Relaxed structures: P-3m1 ZrS2(0001) on P21/c LaTaO4(011)

6 cells of ZrS2(0001) on 1 of LaTaO4(011), with [11-20] along [100]; the film is strained by +4.2% and −1.7% in the plane and −0.5% along its normal. The learned potential PET-MAD placed the film on the substrate, for up to three pairs of terminations. DFT then relaxed up to 6 Å on each side of the interface, with the rest of the substrate held and the rest of the film rigid, and the same atoms of each slab alone.

The interface (20 La, 80 O, 48 S, 20 Ta and 24 Zr atoms), relaxed in r2SCAN+rVV10:
192
Lattice="7.6174 0 0 1.5451 9.4532 0 0 0 60.48" pbc="T T F"
O 2.591 9.056 7.593
O 7.243 8.972 8.12
Ta 8.908 9.394 8.8
La 4.987 9.182 8.901
O 3.905 1.98 8.981
O 6.924 1.786 9.376
O 1.858 5.354 9.507
O 5.715 4.217 9.776
O 1.584 0.616 9.938
La 1.681 2.915 9.972
Ta 5.257 2.49 10.219
O 8.925 8.074 10.21
Ta 8.614 6.218 10.872
O 4.947 0.419 10.981
O 4.596 7.979 11.117
O 3.667 3.297 11.233
La 4.599 5.597 11.265
O 6.84 6.832 11.481
O 8.165 4.476 11.643
La 2.682 9.131 12.035
O 2.317 6.578 12.126
O 1.303 2.045 12.236
O 6.038 2.716 12.173
Ta 6.162 8.567 12.323
Ta 7.658 3.193 13.111
O 3.339 0.184 13.275
O 7.765 9.007 13.332
La 3.632 2.592 13.53
O 4.129 4.985 13.461
O 6.987 4.804 14.117
O 5.706 7.235 14.065
O 1.684 3.715 14.213
La 1.75 6.114 14.447
O 2.457 8.549 14.362
O 7.319 1.867 14.532
Ta 5.312 5.454 14.891
Ta 6.941 0.005 15.196
O 4.934 3.592 15.555
La 4.431 8.798 15.639
O 3.724 6.363 15.725
O 2.951 1.744 15.874
O 5.266 0.655 15.97
O 8.092 7.677 16.021
La 0.977 2.884 16.504
O 0.515 0.452 16.632
O 1.287 5.244 16.721
O 6.038 5.936 16.732
Ta 4.539 2.259 16.995
Ta 7.714 6.472 17.589
O 6.215 2.795 17.852
O 3.348 3.486 17.863
O 4.121 8.278 17.952
La 3.658 5.847 18.08
O 4.161 1.053 18.562
O 6.987 8.075 18.614
O 1.684 6.986 18.71
O 0.912 2.368 18.859
La 1.75 9.386 18.944
O 7.319 5.138 19.029
Ta 5.312 8.726 19.388
Ta 6.941 3.276 19.693
La 2.886 2.616 20.137
O 4.934 6.864 20.052
O 2.179 0.181 20.222
O 2.951 5.016 20.371
O 6.546 1.495 20.519
O 5.266 3.926 20.467
La 8.595 6.155 21.001
O 8.132 3.723 21.129
O 8.905 8.515 21.218
O 6.038 9.207 21.229
Ta 4.539 5.53 21.492
Ta 6.169 0.29 22.086
O 6.215 6.066 22.349
O 2.576 2.097 22.449
O 3.348 6.758 22.36
La 3.658 9.118 22.577
O 5.442 1.894 23.111
O 4.161 4.325 23.059
O 0.139 0.805 23.207
La 7.822 3.204 23.441
O 8.529 5.639 23.356
O 7.319 8.41 23.526
Ta 3.767 2.544 23.885
Ta 6.941 6.548 24.191
O 3.389 0.682 24.549
La 2.886 5.888 24.634
O 2.179 3.452 24.719
O 2.951 8.287 24.868
O 6.546 4.767 25.016
O 5.266 7.198 24.964
La 8.606 9.404 25.541
O 8.119 6.996 25.637
O 4.49 3.023 25.742
O 7.394 2.356 25.763
Ta 4.587 8.802 25.981
Ta 6.123 3.463 26.703
O 1.823 0.496 26.923
O 2.395 5.397 26.922
O 6.251 9.253 26.854
La 1.978 2.836 27.001
O 4.116 7.51 27.467
O 5.484 5.144 27.675
O 8.632 8.696 27.839
O 7.731 4.004 27.9
La 7.755 6.406 27.876
O 5.825 2.11 28.012
Ta 3.674 5.771 28.198
O 3.383 3.836 28.749
Ta 5.468 0.067 28.811
La 2.917 9.05 29.223
O 1.528 1.967 29.337
O 6.572 7.79 29.285
O 2.665 6.582 29.506
O 3.785 0.794 29.555
O 6.804 0.586 30.045
La 7.179 2.935 30.09
Ta 3.282 2.62 30.211
O 4.982 3.009 30.735
O 2.198 3.758 31.337
S 7.783 5.122 32.556
S 2.702 1.444 32.675
S 4.545 5.116 32.66
S 2.34 8.148 32.697
S 6.143 8.17 32.772
S 6.444 1.755 32.885
Zr 2.398 3.957 33.339
Zr 8.064 7.079 34.11
Zr 4.249 7.06 34.185
Zr 4.585 0.725 34.327
Zr 0.75 0.766 34.263
Zr 6.248 3.933 34.283
S 0.784 3.026 35.331
S 2.337 5.886 35.297
S 4.225 2.988 35.358
S 6.201 6.082 35.62
S 8.066 9.145 35.65
S 4.19 9.176 35.668
S 2.547 1.891 38.527
S 6.355 1.891 38.527
S 4.331 5.042 38.527
S 8.14 5.042 38.527
S 2.307 8.193 38.527
S 6.116 8.193 38.527
Zr 0.668 0.859 39.949
Zr 4.477 0.859 39.949
Zr 2.453 4.01 39.949
Zr 6.261 4.01 39.949
Zr 4.237 7.161 39.949
Zr 8.046 7.161 39.949
S 0.575 2.976 41.37
S 4.384 2.976 41.37
S 2.36 6.127 41.37
S 6.168 6.127 41.37
S 4.144 9.278 41.37
S 7.953 9.278 41.37
S 2.547 1.891 44.355
S 6.355 1.891 44.355
S 4.331 5.042 44.355
S 8.14 5.042 44.355
S 2.307 8.193 44.355
S 6.116 8.193 44.355
Zr 0.668 0.859 45.776
Zr 4.477 0.859 45.776
Zr 2.453 4.01 45.776
Zr 6.261 4.01 45.776
Zr 4.237 7.161 45.776
Zr 8.046 7.161 45.776
S 0.575 2.976 47.198
S 4.384 2.976 47.198
S 2.36 6.127 47.198
S 6.168 6.127 47.198
S 4.144 9.278 47.198
S 7.953 9.278 47.198
S 2.507 1.954 50.123
S 6.316 1.954 50.123
S 4.291 5.105 50.123
S 8.1 5.105 50.123
S 2.267 8.256 50.123
S 6.076 8.256 50.123
Zr 0.63 0.931 51.537
Zr 4.439 0.931 51.537
Zr 2.414 4.082 51.537
Zr 6.223 4.082 51.537
Zr 4.199 7.233 51.537
Zr 8.008 7.233 51.537
S 0.532 3.047 52.956
S 4.34 3.047 52.956
S 2.316 6.198 52.956
S 6.125 6.198 52.956
S 4.101 9.349 52.956
S 7.91 9.349 52.956

The strained slab of P-3m1 ZrS2(0001) alone (48 S and 24 Zr atoms), relaxed in r2SCAN+rVV10:
72
Lattice="7.6174 0 0 1.5451 9.4532 0 0 0 33.6" pbc="T T F"
S 2.593 1.823 6.705
S 6.402 1.823 6.705
S 4.378 4.974 6.705
S 8.186 4.974 6.705
S 2.354 8.125 6.705
S 6.162 8.125 6.705
Zr 0.711 0.79 8.124
Zr 4.52 0.79 8.124
Zr 2.496 3.942 8.124
Zr 6.304 3.942 8.124
Zr 4.28 7.093 8.124
Zr 8.089 7.093 8.124
S 0.616 2.915 9.54
S 4.425 2.915 9.54
S 2.401 6.066 9.54
S 6.21 6.066 9.54
S 4.185 9.217 9.54
S 7.994 9.217 9.54
S 2.549 1.897 12.467
S 6.357 1.897 12.467
S 4.333 5.048 12.467
S 8.142 5.048 12.467
S 2.309 8.199 12.467
S 6.118 8.199 12.467
Zr 0.67 0.865 13.888
Zr 4.479 0.865 13.888
Zr 2.454 4.016 13.888
Zr 6.263 4.016 13.888
Zr 4.239 7.167 13.888
Zr 8.048 7.167 13.888
S 0.577 2.982 15.31
S 4.386 2.982 15.31
S 2.361 6.133 15.31
S 6.17 6.133 15.31
S 4.146 9.284 15.31
S 7.955 9.284 15.31
S 2.549 1.897 18.295
S 6.357 1.897 18.295
S 4.333 5.048 18.295
S 8.142 5.048 18.295
S 2.309 8.199 18.295
S 6.118 8.199 18.295
Zr 0.67 0.865 19.716
Zr 4.479 0.865 19.716
Zr 2.454 4.016 19.716
Zr 6.263 4.016 19.716
Zr 4.239 7.167 19.716
Zr 8.048 7.167 19.716
S 0.577 2.982 21.138
S 4.386 2.982 21.138
S 2.361 6.133 21.138
S 6.17 6.133 21.138
S 4.146 9.284 21.138
S 7.955 9.284 21.138
S 2.509 1.96 24.063
S 6.317 1.96 24.063
S 4.293 5.111 24.063
S 8.102 5.111 24.063
S 2.269 8.262 24.063
S 6.078 8.262 24.063
Zr 0.632 0.937 25.476
Zr 4.441 0.937 25.476
Zr 2.416 4.088 25.476
Zr 6.225 4.088 25.476
Zr 4.201 7.239 25.476
Zr 8.01 7.239 25.476
S 0.534 3.053 26.895
S 4.342 3.053 26.895
S 2.318 6.204 26.895
S 6.127 6.204 26.895
S 4.103 9.355 26.895
S 7.912 9.355 26.895
